Relaxed structures: Fd-3m Ti2C(100) on C2/m Ni3Sn4(001)

2 cells of Ti2C(100) on 3 of Ni3Sn4(001), with [010] along [1-30]; the film is strained by −0.4% and −0.5% in the plane and +0.6% along its normal. The learned potential PET-MAD placed the film on the substrate, for up to three pairs of terminations. DFT then relaxed up to 6 Å on each side of the interface, with the rest of the substrate held and the rest of the film rigid, and the same atoms of each slab alone.

The interface (24 C, 27 Ni, 36 Sn and 48 Ti atoms), relaxed in r2SCAN+rVV10:
135
Lattice="-6.0609 -6.0676 0 6.0609 -6.0676 0 0 0 40.32" pbc="T T F"
Sn -2.021 -9.985 7.126
Sn 2.02 -9.985 7.126
Sn 0 -3.917 7.126
Ni 0 -11.572 7.213
Ni -2.02 -5.504 7.213
Ni 2.02 -5.504 7.213
Sn -4.042 -7.096 7.586
Sn -0.002 -7.096 7.586
Sn 4.039 -7.096 7.586
Ni -0.001 -9.399 8.635
Ni -2.022 -3.331 8.635
Ni 2.019 -3.331 8.635
Sn 0 -11.771 9.661
Sn -2.02 -5.703 9.661
Sn 2.021 -5.703 9.661
Sn -2.021 -8.942 10.184
Sn 2.019 -8.942 10.184
Sn -0.001 -2.874 10.184
Ni -4.04 -7.268 10.351
Ni 0 -7.268 10.351
Ni 4.041 -7.268 10.351
Ni -2.02 -6.859 11.984
Ni 2.02 -6.859 11.984
Ni 0 -0.791 11.984
Sn -4.041 -5.152 12.099
Sn 0 -5.152 12.099
Sn 4.041 -5.152 12.099
Sn 0 -8.427 12.731
Sn -2.02 -2.36 12.731
Sn 2.02 -2.36 12.731
Ni 0 -10.773 13.672
Ni -2.02 -4.705 13.672
Ni 2.02 -4.705 13.672
Sn -2.02 -7.05 14.613
Sn 2.02 -7.05 14.613
Sn 0 -0.982 14.613
Sn -4.041 -4.257 15.245
Sn 0 -4.258 15.245
Sn 4.041 -4.257 15.245
Ni 0 -8.619 15.361
Ni -2.02 -2.551 15.361
Ni 2.02 -2.551 15.361
Ni -2.003 -8.206 16.95
Ni 2.001 -8.193 16.976
Sn -4.015 -6.519 17.102
Sn -0.009 -6.489 17.107
Sn 4.02 -6.515 17.103
Ni -0.011 -2.158 17.06
Sn 0.018 -9.819 17.714
Sn -2.052 -3.652 17.801
Sn 2.014 -3.65 17.789
Ni 1.99 -5.977 18.631
Ni 0.012 -0.016 18.574
Ni -1.997 -5.982 18.653
Sn -1.88 -8.353 19.488
Sn 1.858 -8.306 19.558
Sn -0.029 -2.38 19.803
Sn 4.05 -5.947 20.131
Sn -4.029 -6.051 20.174
Sn 0.001 -5.669 20.223
Ni -0.019 -9.994 20.438
Ni -2.494 -3.922 20.447
Ni 2.391 -3.883 20.453
Ti -1.619 -8.21 22.249
Ti -1.544 -2.083 22.304
C -0.093 -9.606 22.358
Ti 1.458 -8.174 22.422
C -3.026 -3.538 22.362
C 2.916 -3.532 22.366
Ti -4.608 -4.959 22.549
Ti -1.519 -4.984 22.528
Ti 1.395 -2.084 22.468
Ti 1.403 -4.971 22.575
Ti 4.45 -4.96 22.57
C -0.119 -3.514 22.62
Ti -0.013 -9.562 24.509
C 1.454 -8.068 24.545
Ti -3.143 -3.502 24.509
Ti 2.912 -3.492 24.529
C -4.593 -5.01 24.628
C 1.471 -1.987 24.59
Ti -0.001 -6.554 24.673
Ti -3.14 -6.549 24.672
Ti 2.895 -6.549 24.661
C 1.459 -5.014 24.657
Ti 0.024 -3.494 24.66
Ti 0.02 -0.474 24.666
Ti 1.456 -8.005 26.684
Ti -4.6 -5.09 26.715
Ti 1.465 -5.107 26.733
Ti 1.468 -1.92 26.713
Ti -1.57 -7.995 26.833
C -0.05 -6.553 26.776
C 2.971 -6.555 26.766
C -3.089 -6.542 26.773
Ti -1.572 -5.104 26.828
Ti 4.491 -5.103 26.82
Ti -1.571 -1.923 26.831
C -0.05 -0.474 26.771
C -1.57 -8.061 28.933
Ti -3.025 -6.548 28.876
Ti -0.119 -6.546 28.876
Ti 3.036 -6.548 28.876
C -1.572 -5.034 28.934
C 4.489 -5.034 28.934
C -1.57 -1.993 28.933
Ti -0.119 -0.478 28.876
Ti -0.122 -9.581 28.966
Ti -3.022 -3.514 28.966
Ti -0.122 -3.513 28.966
Ti 3.039 -3.514 28.966
Ti -1.571 -8.133 31.04
Ti -1.573 -4.961 31.04
Ti 4.488 -4.961 31.04
Ti -1.571 -2.065 31.04
C -0.048 -9.582 31.06
Ti 1.458 -8.114 31.07
Ti -4.604 -4.978 31.069
Ti 1.457 -4.978 31.069
C -3.097 -3.515 31.058
C -0.048 -3.514 31.06
C 2.964 -3.515 31.058
Ti 1.458 -2.046 31.07
Ti 0.029 -9.583 33.123
Ti -3.184 -6.55 33.067
Ti 2.877 -6.55 33.067
Ti 0.038 -6.547 33.069
Ti -3.176 -3.515 33.121
Ti 0.029 -3.515 33.123
Ti 2.885 -3.515 33.121
Ti 0.038 -0.479 33.069
C 1.456 -8.061 33.282
C -4.601 -5.037 33.279
C 1.46 -5.037 33.279
C 1.456 -1.994 33.282

The strained slab of Fd-3m Ti2C(100) alone (24 C and 48 Ti atoms), relaxed in r2SCAN+rVV10:
72
Lattice="-6.0609 -6.0676 0 6.0609 -6.0676 0 0 0 24" pbc="T T F"
C -0.077 -9.543 6.524
C -3.08 -3.476 6.524
C -0.077 -3.476 6.524
C 2.981 -3.476 6.524
Ti -1.579 -8.144 6.738
Ti 1.452 -8.119 6.701
Ti -4.609 -4.9 6.701
Ti -1.579 -4.875 6.738
Ti 1.452 -4.9 6.701
Ti 4.482 -4.875 6.738
Ti -1.579 -2.077 6.738
Ti 1.452 -2.051 6.701
Ti -0.014 -9.543 8.709
Ti -3.143 -3.476 8.709
Ti -0.014 -3.476 8.709
Ti 2.918 -3.476 8.709
C 1.452 -8.041 8.769
Ti -3.172 -6.51 8.796
Ti 0.015 -6.509 8.795
Ti 2.889 -6.51 8.796
C -4.609 -4.978 8.769
C 1.452 -4.978 8.77
C 1.452 -1.973 8.769
Ti 0.015 -0.442 8.795
Ti 1.452 -7.955 10.859
C -3.096 -6.51 10.907
C -0.061 -6.509 10.907
C 2.965 -6.51 10.907
Ti -4.609 -5.064 10.859
Ti 1.452 -5.064 10.859
Ti 1.452 -1.887 10.859
C -0.061 -0.442 10.907
Ti -1.578 -7.949 10.968
Ti -1.579 -5.071 10.968
Ti 4.482 -5.071 10.968
Ti -1.578 -1.881 10.968
Ti -3.031 -6.51 13.017
Ti -0.126 -6.508 13.016
Ti 3.03 -6.51 13.017
Ti -0.126 -0.441 13.016
Ti -0.128 -9.543 13.107
C -1.577 -8.023 13.074
C -1.578 -4.997 13.074
C 4.483 -4.997 13.074
Ti -3.029 -3.476 13.106
Ti -0.128 -3.476 13.107
Ti 3.032 -3.476 13.106
C -1.577 -1.956 13.074
C -0.055 -9.544 15.2
Ti -1.577 -8.095 15.18
Ti 1.451 -8.076 15.21
Ti -4.611 -4.941 15.21
Ti -1.579 -4.924 15.18
Ti 1.45 -4.941 15.21
Ti 4.481 -4.924 15.18
C -3.103 -3.477 15.198
C -0.055 -3.477 15.2
C 2.957 -3.477 15.198
Ti -1.577 -2.028 15.18
Ti 1.451 -2.009 15.21
Ti -3.191 -6.512 17.207
Ti 0.031 -6.509 17.209
Ti 2.87 -6.512 17.207
Ti 0.031 -0.442 17.209
Ti 0.022 -9.545 17.263
Ti -3.183 -3.477 17.262
Ti 0.022 -3.477 17.263
Ti 2.878 -3.477 17.262
C 1.45 -8.024 17.422
C -4.608 -5 17.419
C 1.453 -5 17.419
C 1.45 -1.956 17.422
